Relaxed crystal structures

Th2AlH4 (I4/mcm), relaxed in r2SCAN+D4:
{"group": "I4/mcm", "cell": {"a": 7.62, "c": 6.484}, "sites": [["Th", "8h", 0.1646, 0.6646, 0], ["Al", "4a", 0, 0, 0.25], ["H", "16l", 0.3708, 0.8708, 0.15]]}

ZrV2H4 (I41/a), relaxed in r2SCAN+D4:
{"group": "I4_1/a", "origin": 2, "cell": {"a": 5.419, "c": 7.84}, "sites": [["Zr", "4a", 0, 0.25, 0.125], ["V", "8d", 0, 0, 0.5], ["H", "16f", 0.1875, 0.9299, 0.0649]]}

LiIrH8 (I-4), relaxed in r2SCAN+D4:
{"group": "I-4", "cell": {"a": 5.753, "c": 5.251}, "sites": [["Ir", "2a", 0, 0, 0], ["Li", "2c", 0, 0.5, 0.25], ["H", "8g", 0.0498, 0.1422, 0.2579], ["H", "8g", 0.0707, 0.2647, 0.9226]]}

LiIrH8 (I-4), relaxed in r2SCAN+D4:
{"group": "I-4", "cell": {"a": 4.882, "c": 7.288}, "sites": [["Ir", "2a", 0, 0, 0], ["Li", "2c", 0, 0.5, 0.25], ["H", "8g", 0.1676, 0.1024, 0.1776], ["H", "8g", 0.2545, 0.2019, 0.9494]]}

LiRhH8 (I-4), relaxed in r2SCAN+D4:
{"group": "I-4", "cell": {"a": 4.836, "c": 7.239}, "sites": [["Rh", "2a", 0, 0, 0], ["Li", "2c", 0, 0.5, 0.25], ["H", "8g", 0.1715, 0.1023, 0.1745], ["H", "8g", 0.2574, 0.2001, 0.9569]]}

La2Pt2CdH5 (P4/mbm), relaxed in r2SCAN+D4:
{"group": "P4/mbm", "cell": {"a": 7.702, "c": 4.812}, "sites": [["La", "4h", 0.1772, 0.6772, 0.5], ["Pt", "4g", 0.3656, 0.8656, 0], ["Cd", "2a", 0, 0, 0], ["H", "8k", 0.378, 0.878, 0.3363], ["H", "2b", 0, 0, 0.5]]}

La2Rh2CdH5 (P4/mbm), relaxed in r2SCAN+D4:
{"group": "P4/mbm", "cell": {"a": 7.44, "c": 4.918}, "sites": [["La", "4h", 0.1762, 0.6762, 0.5], ["Rh", "4g", 0.3694, 0.8694, 0], ["Cd", "2a", 0, 0, 0], ["H", "8k", 0.3793, 0.8793, 0.3298], ["H", "2b", 0, 0, 0.5]]}

IrCuH8 (I-4), relaxed in r2SCAN+D4:
{"group": "I-4", "cell": {"a": 4.499, "c": 7.273}, "sites": [["Ir", "2a", 0, 0, 0], ["Cu", "2c", 0, 0.5, 0.25], ["H", "8g", 0.1898, 0.1318, 0.1731], ["H", "8g", 0.2885, 0.2014, 0.9337]]}

Li2IrH7 (P-42m), relaxed in r2SCAN+D4:
{"group": "P-42m", "cell": {"a": 4.744, "c": 7.271}, "sites": [["Li", "4m", 0, 0.5, 0.1883], ["Ir", "1a", 0, 0, 0], ["Ir", "1b", 0.5, 0.5, 0.5], ["H", "2g", 0, 0, 0.2284], ["H", "4n", 0.2478, 0.2478, 0.0021], ["H", "4n", 0.2672, 0.2672, 0.4381], ["H", "4n", 0.3493, 0.3493, 0.6727]]}

YbIrH7 (P-4), relaxed in r2SCAN+D4:
{"group": "P-4", "cell": {"a": 4.974, "c": 7.37}, "sites": [["Ir", "1a", 0, 0, 0], ["Ir", "1d", 0.5, 0.5, 0.5], ["Yb", "2g", 0, 0.5, 0.2933], ["H", "4h", 0.1779, 0.0866, 0.1761], ["H", "4h", 0.256, 0.1958, 0.9516], ["H", "4h", 0.2607, 0.2632, 0.501], ["H", "2f", 0.5, 0.5, 0.2727]]}

LiIrH8 (I-4), relaxed in r2SCAN:
{"group": "I-4", "cell": {"a": 4.938, "c": 7.336}, "sites": [["Ir", "2a", 0, 0, 0], ["Li", "2c", 0, 0.5, 0.25], ["H", "8g", 0.166, 0.1011, 0.1764], ["H", "8g", 0.2539, 0.1966, 0.949]]}

LiIrH8 (P42/n), relaxed in r2SCAN:
{"group": "P4_2/n", "origin": 1, "cell": {"a": 4.795, "c": 7.62}, "sites": [["Ir", "2a", 0, 0, 0], ["Li", "2b", 0, 0, 0.5], ["H", "8g", 0.0753, 0.184, 0.1705], ["H", "8g", 0.1222, 0.3022, 0.9431]]}

Th2ZnH4 (I4/mcm), relaxed in r2SCAN+D4:
{"group": "I4/mcm", "cell": {"a": 7.506, "c": 6.538}, "sites": [["Th", "8h", 0.1676, 0.6676, 0], ["Zn", "4a", 0, 0, 0.25], ["H", "16l", 0.3715, 0.8715, 0.1511]]}
